Relaxed structures from a DFT study of gaseous SrCl; name: strontium monochloride

They can include metastable forms and fragments. An ion may have rearranged or come apart. Learned potentials proposed many of the starting structures.

The neutral form of SrCl (1 Cl and 1 Sr atoms, doublet), relaxed in ωB97X-D3(BJ):
2
pbc="F F F"
Sr 1.062 -0.333 -0.636
Cl -1.062 0.333 0.636

The cation of SrCl (1 Cl and 1 Sr atoms, charge +1, singlet), relaxed in ωB97X-D3(BJ):
2
pbc="F F F"
Sr 1.008 -0.299 -0.633
Cl -1.008 0.299 0.633

The anion of SrCl (1 Cl and 1 Sr atoms, charge -1, singlet), relaxed in ωB97X-D3(BJ):
2
pbc="F F F"
Sr 1.11 -0.309 -0.666
Cl -1.11 0.309 0.666
